Relaxed surfaces of Pt6SnBi (Cmcm)

Miller indices refer to the conventional cell with roughly a = 4.0 Å, b = 33.7 Å, c = 4.0 Å. A slab's termination, or an adsorbate's site, needn't be the most stable one. Unless it was free, the lattice is the bulk crystal's, which may come from another functional.

A (281) slab (14 Bi, 84 Pt and 14 Sn atoms), relaxed in r2SCAN with the first 40 atoms held:
112
Lattice="8.9981 0 0 -0.8717 18.6534 0 0 0 26.3241" pbc="T T F"
Pt 8.082 7.951 11.31
Pt 6.286 10.1 11.387
Sn 4.49 12.265 11.457
Pt 2.694 14.404 11.537
Pt 0.898 16.615 11.588
Sn 8.972 0.101 11.669
Pt 7.176 2.267 11.739
Pt 5.38 4.416 11.815
Pt -0.009 10.44 12.223
Pt 7.193 12.618 12.287
Bi 8.082 5.266 12.437
Bi 1.787 7.799 12.353
Pt 5.397 14.798 12.351
Pt 3.601 16.921 12.439
Pt 2.677 0.447 12.502
Pt 0.88 2.625 12.567
Pt 4.49 8.649 12.975
Pt 2.694 10.798 13.051
Sn 0.898 12.964 13.121
Pt 8.1 15.103 13.202
Sn 5.38 0.8 13.333
Pt 6.304 17.314 13.252
Pt 3.583 2.965 13.403
Pt 1.787 5.114 13.479
Pt 5.397 11.139 13.887
Bi 7.193 8.498 14.017
Pt 3.601 13.316 13.952
Pt 1.805 15.496 14.015
Bi 4.49 5.964 14.101
Pt 0.009 17.619 14.103
Pt 8.082 1.146 14.167
Pt 6.286 3.323 14.231
Pt 0.898 9.348 14.639
Pt 8.1 11.497 14.715
Sn 6.304 13.662 14.785
Pt 4.508 15.801 14.866
Pt 2.712 18.013 14.917
Sn 1.787 1.498 14.997
Pt -0.009 3.664 15.067
Pt 7.193 5.813 15.144
Bi 3.763 5.676 7.459
Pt 1.924 8.79 7.535
Pt 0.097 10.794 7.603
Pt 7.398 12.932 7.631
Pt 5.611 15.047 7.73
Pt 3.792 17.181 7.746
Pt 2.924 0.607 7.867
Sn 2.805 11.217 7.937
Pt 6.141 6.776 8.199
Pt 4.585 8.925 8.207
Pt 1 13.297 8.161
Sn 6.461 17.568 8.158
Pt 8.238 15.368 8.313
Pt 5.539 1.053 8.462
Pt 3.649 3.136 8.55
Pt 5.411 11.399 8.667
Pt 7.172 9.234 8.828
Pt 3.637 13.579 8.904
Bi -0.14 6.526 9.004
Pt 0.059 17.823 9.007
Bi 6.325 3.739 9.114
Pt 1.831 15.663 9.063
Pt 8.187 1.274 9.311
Pt 2.751 7.199 9.51
Pt 0.966 9.348 9.919
Sn 8.096 11.607 9.886
Pt 6.266 13.726 9.971
Pt 4.5 15.924 10.035
Pt 1.769 1.687 10.075
Sn 2.718 18.071 10.091
Pt 0.012 3.817 10.161
Pt 1.831 11.933 10.524
Pt 3.646 9.865 10.572
Bi 2.657 4.63 10.674
Pt 0.032 14.117 10.72
Bi 5.358 7.044 10.804
Pt 7.24 16.273 10.77
Pt 5.439 18.396 10.796
Pt 4.489 1.904 10.967
Pt 1.821 11.861 15.451
Bi 0.904 6.685 15.627
Pt 0.003 14.036 15.581
Pt 7.211 16.194 15.639
Bi 3.671 9.074 15.733
Pt 5.439 18.358 15.678
Pt 4.562 1.845 15.795
Pt 2.8 4.014 15.805
Pt 6.213 9.994 16.346
Pt 4.423 12.118 16.443
Pt 0.844 16.423 16.626
Pt 8.053 18.618 16.671
Pt 5.455 4.189 16.768
Sn 2.632 14.252 16.8
Pt 3.718 6.385 17.01
Pt 7.006 12.526 17.134
Pt 2.555 0.23 17.348
Bi -0.149 9.868 17.34
Pt 5.276 14.588 17.278
Pt 3.482 16.768 17.267
Bi 6.347 7.248 17.384
Pt 0.914 2.391 17.489
Pt 8.078 4.472 17.495
Sn 7.268 1.918 17.578
Pt 2.47 10.493 17.729
Pt 0.657 12.692 17.783
Pt 6.083 17.073 17.962
Pt 5.167 0.523 18.108
Pt 1.708 4.869 18.108
Sn 7.972 15.024 18.098
Pt 0.034 6.945 18.204
Sn 3.559 2.779 18.272
Bi 2.478 7.951 18.902
